Relaxed crystal structures

MgW6O12 (R-3), relaxed in r2SCANh:
{"group": "R-3", "cell": {"a": 10.314, "c": 7.338}, "sites": [["W", "18f", 0.1652, 0.1316, 0.1481], ["Mg", "3b", 0, 0, 0.5], ["O", "18f", 0.3082, 0.0865, 0.0146], ["O", "18f", 0.1639, 0.1239, 0.6861]]}

MnW6O12 (R-3), relaxed in r2SCANh:
{"group": "R-3", "cell": {"a": 10.276, "c": 7.528}, "sites": [["W", "18f", 0.1657, 0.1326, 0.1446], ["Mn", "3b", 0, 0, 0.5], ["O", "18f", 0.3096, 0.0872, 0.0157], ["O", "18f", 0.1669, 0.1262, 0.6958]]}

VW6O12 (R-3), relaxed in r2SCANh:
{"group": "R-3", "cell": {"a": 10.328, "c": 7.279}, "sites": [["W", "18f", 0.1653, 0.131, 0.15], ["V", "3b", 0, 0, 0.5], ["O", "18f", 0.3077, 0.087, 0.0127], ["O", "18f", 0.1685, 0.1282, 0.6855]]}

ZnW6O12 (R-3), relaxed in r2SCANh:
{"group": "R-3", "cell": {"a": 10.312, "c": 7.364}, "sites": [["W", "18f", 0.1653, 0.1321, 0.1475], ["Zn", "3b", 0, 0, 0.5], ["O", "18f", 0.3083, 0.0866, 0.0149], ["O", "18f", 0.166, 0.1255, 0.6884]]}

FeW6O12 (R3), relaxed in r2SCAN:
{"group": "R3", "cell": {"a": 7.783, "c": 14.063}, "sites": [["W", "9b", 0.2187, 0.1885, 0.0757], ["W", "9b", 0.7936, 0.8102, 0.9217], ["Fe", "3a", 0, 0, 0.2802], ["O", "9b", 0.4072, 0.1577, 0.0015], ["O", "9b", 0.5918, 0.8349, 0.0045], ["O", "9b", 0.2298, 0.2057, 0.8368], ["O", "9b", 0.7842, 0.808, 0.1708]]}

VW6O12 (R3), relaxed in r2SCANh:
{"group": "R3", "cell": {"a": 7.74, "c": 14.074}, "sites": [["W", "9b", 0.2198, 0.19, 0.0757], ["W", "9b", 0.7931, 0.81, 0.9227], ["V", "3a", 0, 0, 0.2721], ["O", "9b", 0.4077, 0.1559, 0.0024], ["O", "9b", 0.5902, 0.8377, 0.0046], ["O", "9b", 0.2297, 0.206, 0.8378], ["O", "9b", 0.7822, 0.8078, 0.1712]]}

VW6O12 (R3), relaxed in r2SCAN:
{"group": "R3", "cell": {"a": 7.739, "c": 14.11}, "sites": [["W", "9b", 0.2206, 0.1909, 0.0757], ["W", "9b", 0.7927, 0.8092, 0.9227], ["V", "3a", 0, 0, 0.2726], ["O", "9b", 0.4092, 0.1553, 0.0026], ["O", "9b", 0.5872, 0.8371, 0.0043], ["O", "9b", 0.2307, 0.2058, 0.8378], ["O", "9b", 0.7829, 0.8091, 0.1719]]}

VW6O12 (R-3), relaxed in r2SCAN:
{"group": "R-3", "cell": {"a": 7.747, "c": 28.262}, "sites": [["W", "18f", 0.2119, 0.1947, 0.2133], ["W", "18f", 0.7868, 0.8108, 0.2897], ["V", "6c", 0, 0, 0.1159], ["O", "18f", 0.4126, 0.1644, 0.2504], ["O", "18f", 0.5912, 0.8334, 0.249], ["O", "18f", 0.2297, 0.206, 0.3317], ["O", "18f", 0.7799, 0.8065, 0.1649]]}

VW6O12 (P1), relaxed in r2SCAN:
{"group": "P1", "cell": {"a": 6.452, "b": 6.52, "c": 6.477, "alpha": 73.66, "beta": 70.92, "gamma": 71.56}, "sites": [["W", "1a", 0.292, 0.048, 0.888], ["W", "1a", 0.8795, 0.3002, 0.0481], ["W", "1a", 0.042, 0.901, 0.297], ["W", "1a", 0.6877, 0.9719, 0.1231], ["W", "1a", 0.1152, 0.7053, 0.954], ["W", "1a", 0.9535, 0.0959, 0.7191], ["V", "1a", 0.8191, 0.5274, 0.4348], ["O", "1a", 0.4112, 0.735, 0.8498], ["O", "1a", 0.8339, 0.4104, 0.7522], ["O", "1a", 0.7281, 0.8545, 0.427], ["O", "1a", 0.5742, 0.2633, 0.1757], ["O", "1a", 0.1303, 0.5929, 0.2714], ["O", "1a", 0.2566, 0.1449, 0.5949], ["O", "1a", 0.0629, 0.7996, 0.6424], ["O", "1a", 0.6297, 0.0639, 0.8206], ["O", "1a", 0.7939, 0.6311, 0.1027], ["O", "1a", 0.9173, 0.2061, 0.3768], ["O", "1a", 0.3551, 0.9368, 0.2009], ["O", "1a", 0.1868, 0.3664, 0.9378]]}
